Relaxed structures from a DFT study of a free-standing (100) film of 12 cation layers cut from tetragonal (P42/nmc) Hf0.5Zr0.5O2; indexed on a 3.6 × 3.6 × 5.2 Å cell, Hf and Zr in alternate planes, bare

They can include metastable forms, forms that only their symmetry keeps from distorting, and reference structures, such as a clean host or a free molecule. Many lattices were held, and may come from another functional. Learned potentials proposed many of the starting structures, and made any amorphous part.

A film (12 Hf, 48 O and 12 Zr atoms), relaxed in r2SCAN+rVV10:
72
Lattice="5.1805 0 0 0 7.1601 0 0 0 34.5" pbc="T T F"
O 0.474 1.782 7.02
O 0.494 5.419 7.027
O 2.914 1.797 7.081
O 2.922 5.408 7.096
Hf 1.624 0.033 7.407
Zr 1.623 3.587 7.381
Hf 4.27 1.804 8.59
Zr 4.283 5.398 8.586
O 0.221 3.582 8.823
O 0.254 0.04 8.882
O 2.912 0.042 8.952
O 2.887 3.58 8.953
O 3.873 1.834 10.702
O 3.829 5.371 10.706
O 1.291 5.368 10.834
O 1.336 1.828 10.885
Zr 2.303 0.008 10.98
Hf 2.343 3.607 10.99
Zr 5.025 1.818 12.44
Hf 4.99 5.381 12.413
O 3.51 0.008 12.598
O 0.917 3.628 12.63
O 3.546 3.612 12.598
O 0.87 7.152 12.598
O 1.608 1.789 14.418
O 4.184 1.801 14.383
O 4.236 5.399 14.364
Hf 2.655 0.029 14.511
Zr 2.624 3.595 14.509
O 1.667 5.411 14.501
Hf 0.101 1.805 16.122
Zr 0.13 5.396 16.135
O 3.778 0.022 16.194
O 1.184 0.05 16.238
O 1.143 3.573 16.189
O 3.755 3.598 16.215
Zr 2.764 0.023 18.038
O 1.765 1.843 18.046
O 4.352 1.793 17.973
O 1.74 5.365 17.986
O 4.329 5.405 17.999
Hf 2.795 3.608 18.054
O 1.261 0.001 19.739
O 3.88 0.03 19.814
Zr 0.232 1.84 19.758
O 1.293 3.632 19.845
O 3.867 3.589 19.763
Hf 0.215 5.376 19.752
Hf 2.857 0.034 21.556
O 1.771 1.734 21.579
O 4.362 1.921 21.594
O 4.372 5.281 21.555
O 1.782 5.488 21.631
Zr 2.848 3.612 21.682
O 1.21 3.589 23.087
O 4.032 0.011 23.223
Hf 0.27 1.834 23.328
Zr 0.279 5.38 23.331
O 1.397 0.071 23.537
O 3.881 3.623 23.551
Zr 2.903 0.047 25.052
O 1.821 5.241 25.051
O 4.438 1.621 25.224
O 1.854 2.005 25.165
O 4.416 5.59 25.278
Hf 3.141 3.64 25.572
Zr 0.558 1.73 26.824
Hf 0.644 5.449 26.773
O 1.994 7.13 26.81
O 4.622 3.585 26.94
O 1.882 3.789 27.183
O 4.871 0.066 27.48

A film (12 Hf, 48 O and 12 Zr atoms), relaxed in r2SCAN+rVV10:
72
Lattice="5.1805 0 0 0 7.1601 0 0 0 34.3" pbc="T T F"
O 5.092 1.767 6.991
O 5.111 5.405 6.997
O 2.349 1.781 7.053
O 2.356 5.394 7.07
Hf 1.063 0.017 7.388
Zr 1.062 3.573 7.361
Hf 3.709 1.789 8.553
Zr 3.722 5.384 8.55
O 4.865 0.025 8.848
O 4.832 3.568 8.789
O 2.351 0.027 8.935
O 2.326 3.565 8.936
O 3.342 1.82 10.68
O 3.301 5.355 10.685
O 0.823 1.816 10.841
O 0.776 5.352 10.802
Hf 1.837 3.595 10.996
Zr 1.8 7.153 10.989
Zr 4.528 1.806 12.369
Hf 4.496 5.365 12.357
O 0.35 7.144 12.541
O 0.41 3.609 12.591
O 3.056 3.604 12.604
O 3.012 7.146 12.609
O 1.278 1.768 14.437
O 3.826 1.779 14.381
O 3.88 5.395 14.378
O 1.34 5.4 14.495
Hf 2.348 0.016 14.611
Zr 2.303 3.574 14.594
Hf 4.998 1.785 16.053
Zr 5.038 5.386 16.07
O 0.901 0.033 16.244
O 0.833 3.561 16.181
O 3.53 0.023 16.26
O 3.472 3.566 16.263
O 4.302 1.816 18.037
O 4.245 5.358 18.04
O 1.761 1.82 18.118
O 1.693 5.348 18.057
Hf 2.777 3.596 18.248
Zr 2.736 7.155 18.231
Zr 0.291 1.807 19.705
Hf 0.246 5.365 19.689
O 1.254 7.141 19.805
O 1.316 3.613 19.863
O 3.949 3.602 19.919
O 3.895 7.146 19.922
O 2.187 1.772 21.71
O 4.721 1.777 21.696
O 4.766 5.395 21.692
O 2.247 5.397 21.76
Hf 3.281 0.016 21.944
Zr 3.249 3.575 21.933
Hf 0.76 1.786 23.304
Zr 0.797 5.388 23.312
O 1.821 0.029 23.499
O 1.774 3.564 23.46
O 4.476 0.026 23.616
O 4.436 3.561 23.621
O 0.27 1.816 25.365
O 0.245 5.354 25.365
O 2.944 1.813 25.512
O 2.911 5.356 25.453
Hf 4.066 3.592 25.747
Zr 4.053 7.157 25.75
Zr 1.531 1.808 26.939
Hf 1.532 5.363 26.913
O 0.244 3.6 27.248
O 0.238 7.148 27.232
O 2.681 3.614 27.309
O 2.663 7.136 27.303
